Relaxed structures: I-4 ZnGa2Se4(001) on P42/nmc HfO2(001)

2 cells of ZnGa2Se4(001) on 5 of HfO2(001), with [110] along [120]; the film is strained by +1.9% and +1.9% in the plane and −1.8% along its normal. The learned potential PET-MAD placed the film on the substrate, for up to three pairs of terminations. DFT then relaxed up to 6 Å on each side of the interface, with the rest of the substrate held and the rest of the film rigid, and the same atoms of each slab alone.

The interface (16 Ga, 35 Hf, 70 O, 32 Se and 8 Zn atoms), relaxed in r2SCAN+rVV10:
161
Lattice="3.5642 7.1284 0 -7.1284 3.5642 0 0 0 53.76" pbc="T T F"
O -5.373 3.572 7.301
O -1.809 3.572 7.301
O 1.755 3.572 7.301
O -1.809 7.136 7.301
O 1.755 7.136 7.301
Hf -1.805 1.789 8.246
Hf -5.369 5.354 8.246
Hf -1.805 5.354 8.246
Hf 1.76 5.354 8.246
Hf -1.805 8.918 8.246
O -0.022 1.791 9.179
O -3.586 5.355 9.179
O -0.022 5.355 9.179
O -3.586 8.92 9.179
O -0.022 8.92 9.179
O -5.367 3.571 9.911
O -1.803 3.571 9.911
O 1.761 3.571 9.911
O -1.803 7.135 9.911
O 1.761 7.135 9.911
Hf -3.588 3.565 10.884
Hf -0.024 3.565 10.884
Hf -3.588 7.129 10.884
Hf -0.024 7.129 10.884
Hf 3.541 7.129 10.884
O -0.004 1.783 11.882
O -3.569 5.347 11.882
O -0.004 5.347 11.882
O -3.569 8.911 11.882
O -0.004 8.911 11.882
O -5.345 3.564 12.48
O -1.78 3.564 12.48
O -5.345 7.129 12.48
O -1.78 7.129 12.48
O 1.784 7.129 12.48
Hf -1.782 1.782 13.494
Hf -5.346 5.346 13.494
Hf -1.782 5.346 13.494
Hf 1.782 5.346 13.494
Hf -1.782 8.911 13.494
O -3.564 1.782 14.532
O 0 1.782 14.532
O -3.564 5.346 14.532
O 0 5.346 14.532
O -3.564 8.911 14.532
O -5.346 3.564 15.031
O -1.782 3.564 15.031
O 1.782 3.564 15.031
O -1.782 7.128 15.031
O 1.782 7.128 15.031
Hf 0 0 16.07
Hf -3.564 3.564 16.07
Hf 0 3.564 16.07
Hf -3.564 7.128 16.07
Hf 0 7.128 16.07
O -3.564 1.782 17.108
O 0 1.782 17.108
O -3.564 5.346 17.108
O 0 5.346 17.108
O -3.564 8.911 17.108
O -5.346 3.564 17.608
O -1.782 3.564 17.608
O 1.782 3.564 17.608
O -1.782 7.128 17.608
O 1.782 7.128 17.608
Hf -1.782 1.782 18.646
Hf -5.346 5.346 18.646
Hf -1.782 5.346 18.646
Hf 1.782 5.346 18.646
Hf -1.782 8.911 18.646
O -3.557 5.313 19.65
O -3.566 8.879 19.648
O 0 1.692 19.66
O -0.007 5.317 19.693
O 0.005 8.867 19.671
O -5.334 3.485 20.241
O -1.772 3.505 20.23
O 1.741 3.511 20.203
O -1.802 7.093 20.243
O 1.762 7.076 20.276
Hf -3.535 3.466 21.235
Hf -3.613 7.043 21.232
Hf -0.018 7.071 21.246
Hf -3.54 10.613 21.23
Hf -0.003 3.539 21.282
O -0.09 1.713 22.222
O -3.837 5.236 22.151
O -3.862 8.838 22.153
O -0.112 5.327 22.298
O -0.057 8.84 22.256
O 1.694 3.473 22.846
O -1.875 3.574 22.89
O -1.956 7.054 22.884
O -5.578 3.378 22.954
O 1.607 7.096 23.06
Hf -5.416 5.211 23.698
Hf -1.897 1.802 23.841
Hf 1.855 5.268 23.815
Hf -1.729 5.363 23.965
Hf -1.77 8.726 24.043
O -3.684 5.143 24.692
O -0.044 1.909 24.838
O -3.54 2.06 24.816
O 0.128 4.669 24.812
O -3.618 8.895 24.795
Ga 0.022 3.331 26.131
Se -1.408 6.989 26.095
Zn -3.304 5.687 26.597
Se -1.947 3.637 27.348
Se 2.029 6.748 27.277
Se -5.389 6.225 27.599
Ga -2.276 1.597 28.642
Ga 2.361 4.759 28.719
Se -4.245 2.979 29.839
Se -2.875 6.956 29.87
Se -0.538 1.262 30.235
Se 0.548 5.198 30.196
Ga -3.582 4.954 31.303
Zn -1.776 8.556 31.4
Ga 1.783 6.782 31.54
Zn 0.003 3.236 31.551
Se -1.847 4.037 32.883
Se -5.29 5.934 32.883
Se 0.056 7.717 32.883
Se -3.629 9.383 32.883
Ga -6.244 4.096 34.129
Ga -0.897 5.878 34.129
Se -0.956 1.482 35.377
Se -4.403 3.147 35.376
Se 0.943 4.929 35.376
Se -2.738 6.828 35.377
Ga -0.004 3.204 36.796
Zn -3.569 4.986 36.8
Zn 1.777 6.769 36.8
Ga -1.786 8.551 36.796
Se -1.726 4.152 38.221
Se -5.411 5.819 38.221
Se -0.065 7.601 38.221
Se -3.508 9.499 38.221
Ga -2.679 2.314 39.467
Ga -4.461 7.661 39.467
Se -0.839 1.364 40.713
Se -4.52 3.264 40.714
Se 0.827 5.046 40.714
Se -2.621 6.711 40.713
Ga 1.723 6.773 42.115
Zn -1.794 8.566 42.116
Zn 0.024 3.182 42.151
Ga -3.524 4.973 42.16
Se -1.831 3.94 43.543
Se -5.211 6.03 43.525
Se -3.527 9.675 43.488
Se -0.013 7.641 43.617
Ga -0.949 5.733 44.931
Ga -6.153 4.482 45.138
Ga -3.554 8.469 45.738
Zn 1.393 7.728 45.864
Se -0.635 2.243 46.231
Se -2.869 6.253 46.267
Se -5.263 2.717 46.417
Se 1.119 5.438 46.409

The strained slab of I-4 ZnGa2Se4(001) alone (16 Ga, 32 Se and 8 Zn atoms), relaxed in r2SCAN+rVV10:
56
Lattice="3.5642 7.1284 0 -7.1284 3.5642 0 0 0 33.6" pbc="T T F"
Zn -3.525 4.498 7.195
Se -5.388 5.788 7.168
Se -2.685 8.509 7.327
Ga -0.226 0.358 7.41
Se -1.648 3.298 7.397
Se -0.608 7.313 7.553
Ga -2.928 1.835 8.787
Ga -4.228 7.223 8.801
Se 0.95 4.597 9.968
Se -0.988 0.963 10.091
Se -4.64 2.866 10.154
Se -2.539 6.144 10.156
Zn 0.035 2.808 11.466
Ga -3.586 4.507 11.548
Ga 1.777 6.272 11.504
Zn -1.796 8.065 11.52
Se -1.849 3.566 12.936
Se -5.292 5.464 12.936
Se 0.054 7.246 12.936
Se -3.631 8.912 12.936
Ga -6.245 3.626 14.181
Ga -0.899 5.408 14.181
Se -0.957 1.011 15.429
Se -4.405 2.676 15.428
Se 0.941 4.458 15.428
Se -2.74 6.357 15.429
Ga -0.006 2.733 16.849
Ga -1.788 8.08 16.849
Zn -3.571 4.516 16.852
Zn 1.775 6.298 16.852
Se -1.728 3.682 18.273
Se -5.413 5.348 18.273
Se -0.067 7.13 18.273
Se -3.51 9.028 18.273
Ga -2.681 1.843 19.519
Ga -4.463 7.19 19.519
Se -0.841 0.894 20.765
Se -4.522 2.793 20.767
Se 0.825 4.575 20.767
Se -2.623 6.24 20.765
Zn 0.022 2.711 22.203
Ga -3.526 4.502 22.212
Ga 1.721 6.302 22.167
Zn -1.796 8.096 22.168
Se -3.529 9.204 23.541
Se -1.833 3.469 23.595
Se -5.213 5.559 23.577
Se -0.015 7.171 23.669
Ga -0.951 5.262 24.983
Ga -6.155 4.011 25.191
Ga -3.556 7.999 25.791
Zn 1.391 7.257 25.916
Se -0.637 1.773 26.284
Se -2.871 5.782 26.319
Se 1.118 4.968 26.461
Se -1.701 9.375 26.469

The interface (16 Ga, 35 Hf, 70 O, 32 Se and 8 Zn atoms), relaxed in r2SCAN+rVV10:
161
Lattice="3.5642 7.1284 0 -7.1284 3.5642 0 0 0 51.84" pbc="T T F"
O -5.373 3.572 6.542
O -1.809 3.572 6.542
O 1.755 3.572 6.542
O -1.809 7.136 6.542
O 1.755 7.136 6.542
Hf -1.805 1.789 7.486
Hf -5.369 5.354 7.486
Hf -1.805 5.354 7.486
Hf 1.76 5.354 7.486
Hf -1.805 8.918 7.486
O -0.022 1.791 8.419
O -3.586 5.355 8.419
O -0.022 5.355 8.419
O -3.586 8.92 8.419
O -0.022 8.92 8.419
O -5.367 3.571 9.151
O -1.803 3.571 9.151
O 1.761 3.571 9.151
O -1.803 7.135 9.151
O 1.761 7.135 9.151
Hf -3.588 3.565 10.124
Hf -0.024 3.565 10.124
Hf -3.588 7.129 10.124
Hf -0.024 7.129 10.124
Hf 3.541 7.129 10.124
O -0.004 1.783 11.122
O -3.569 5.347 11.122
O -0.004 5.347 11.122
O -3.569 8.911 11.122
O -0.004 8.911 11.122
O -5.345 3.564 11.72
O -1.78 3.564 11.72
O -5.345 7.129 11.72
O -1.78 7.129 11.72
O 1.784 7.129 11.72
Hf -1.782 1.782 12.734
Hf -5.346 5.346 12.734
Hf -1.782 5.346 12.734
Hf 1.782 5.346 12.734
Hf -1.782 8.911 12.734
O -3.564 1.782 13.772
O 0 1.782 13.772
O -3.564 5.346 13.772
O 0 5.346 13.772
O -3.564 8.911 13.772
O -5.346 3.564 14.272
O -1.782 3.564 14.272
O 1.782 3.564 14.272
O -1.782 7.128 14.272
O 1.782 7.128 14.272
Hf 0 0 15.31
Hf -3.564 3.564 15.31
Hf 0 3.564 15.31
Hf -3.564 7.128 15.31
Hf 0 7.128 15.31
O -3.564 1.782 16.348
O 0 1.782 16.348
O -3.564 5.346 16.348
O 0 5.346 16.348
O -3.564 8.911 16.348
O -5.346 3.564 16.848
O -1.782 3.564 16.848
O 1.782 3.564 16.848
O -1.782 7.128 16.848
O 1.782 7.128 16.848
Hf -1.782 1.782 17.886
Hf -5.346 5.346 17.886
Hf -1.782 5.346 17.886
Hf 1.782 5.346 17.886
Hf -1.782 8.911 17.886
O 0.008 5.094 18.849
O -0.005 1.625 18.852
O -3.564 5.261 18.899
O -3.556 8.841 18.882
O -0.012 8.888 18.934
O 1.702 7.047 19.395
O -1.71 7.064 19.429
O -1.791 3.465 19.556
O -5.32 6.971 19.607
O -5.358 3.489 19.673
Hf -3.472 7.138 20.428
Hf 3.426 7.13 20.424
Hf -0.021 3.609 20.536
Hf -3.558 3.675 20.577
Hf 0.02 7.288 20.571
O -0.072 1.748 21.379
O -3.157 5.443 21.424
O 0.058 5.415 21.424
O -3.793 8.866 21.384
O -3.397 1.926 21.576
O 1.801 7.126 22.044
O -1.6 7.398 22.095
O -1.509 3.635 22.358
O -4.867 3.776 22.65
O 1.701 3.439 22.673
Hf -1.466 1.751 23.023
Hf -1.633 5.534 22.991
Hf 2.043 5.358 23.098
Hf -1.427 9.027 23.313
Hf -5.135 5.412 23.885
O -3.303 9.006 23.88
O 0.057 1.236 24.051
O 0.123 5.798 24.059
O -3.175 5.932 24.068
O 0.41 8.58 24.197
Ga 0.271 7.11 25.415
Se 0.423 2.998 26.124
Se -3.577 4.16 26.112
Se -1.74 7.902 26.341
Se 2.238 6.343 26.408
Zn -0.434 1.235 27.603
Zn -2.706 5.919 27.584
Ga -4.268 2.592 27.719
Ga 1.139 4.554 27.735
Se -2.417 1.713 29.048
Se -0.727 5.437 29.042
Se -5.927 3.626 29.123
Se -4.324 7.073 29.124
Ga -1.574 3.577 30.342
Ga -3.353 8.921 30.351
Se 0.268 2.625 31.593
Se -3.413 4.525 31.595
Se 1.933 6.307 31.595
Se -1.514 7.971 31.593
Ga -0.68 0.901 33.014
Zn -4.245 2.683 33.018
Zn 1.102 4.465 33.018
Ga -2.462 6.247 33.014
Se -2.402 1.849 34.439
Se -6.087 3.516 34.439
Se -0.74 5.298 34.439
Se -4.184 7.195 34.439
Ga -5.137 5.357 35.684
Ga 0.21 7.139 35.684
Se 0.151 2.742 36.932
Se -3.296 4.407 36.931
Se 2.05 6.189 36.931
Se -1.631 8.089 36.932
Zn -0.68 0.901 38.355
Ga -4.244 2.683 38.352
Ga 1.103 4.465 38.352
Zn -2.462 6.247 38.355
Se -2.522 1.733 39.776
Se -5.966 3.631 39.777
Se -0.62 5.413 39.777
Se -4.305 7.08 39.776
Ga -1.567 3.572 40.982
Ga -3.355 8.92 41.034
Se 1.869 6.305 42.163
Se -1.448 7.974 42.157
Se -3.382 4.591 42.35
Se 0.243 2.563 42.355
Zn -4.1 2.477 43.733
Zn 0.967 4.686 43.747
Ga -0.967 0.845 43.76
Ga -2.172 6.313 43.759
Ga -5.133 5.357 44.146
Se -6.13 3.483 45.018
Se -4.141 7.234 45.022
Se -2.481 1.732 45.268
Se -0.682 5.391 45.271

The strained slab of I-4 ZnGa2Se4(001) alone (16 Ga, 32 Se and 8 Zn atoms), relaxed in r2SCAN+rVV10:
56
Lattice="3.5642 7.1284 0 -7.1284 3.5642 0 0 0 33.6" pbc="T T F"
Se 0.234 2.692 7.202
Se -3.413 4.473 7.202
Se 2.064 6.154 7.465
Se -1.671 8.138 7.467
Ga 0.2 7.151 8.369
Zn -0.456 1.054 8.722
Ga -4.318 3 8.707
Ga 1.144 4.165 8.705
Zn -2.712 6.107 8.723
Se -2.591 1.784 10.14
Se -0.583 5.379 10.138
Se -5.98 3.709 10.326
Se -4.322 7.018 10.324
Ga -3.368 8.926 11.436
Ga -1.584 3.582 11.492
Se 0.254 2.629 12.709
Se -3.427 4.528 12.71
Se 1.92 6.31 12.71
Se -1.528 7.975 12.709
Ga -0.693 0.904 14.13
Zn -4.258 2.687 14.134
Zn 1.089 4.469 14.134
Ga -2.475 6.251 14.13
Se -2.415 1.853 15.555
Se -6.1 3.519 15.555
Se -0.754 5.301 15.555
Se -4.197 7.199 15.555
Ga -5.15 5.361 16.8
Ga 0.196 7.143 16.8
Se 0.138 2.746 18.048
Se -3.31 4.411 18.047
Se 2.037 6.193 18.047
Se -1.644 8.092 18.048
Zn -0.694 0.904 19.471
Ga -4.257 2.687 19.468
Ga 1.089 4.469 19.468
Zn -2.476 6.251 19.471
Se -2.536 1.737 20.892
Se -5.979 3.635 20.893
Se -0.633 5.417 20.893
Se -4.318 7.083 20.892
Ga -1.58 3.576 22.098
Ga -3.368 8.923 22.15
Se 1.856 6.309 23.279
Se -1.461 7.978 23.273
Se 0.229 2.566 23.471
Se -3.395 4.594 23.466
Zn -4.113 2.48 24.849
Ga -0.98 0.848 24.876
Zn 0.954 4.69 24.863
Ga -2.186 6.316 24.875
Ga -5.146 5.36 25.262
Se -6.143 3.486 26.134
Se -4.155 7.237 26.138
Se -2.494 1.735 26.384
Se -0.695 5.395 26.387
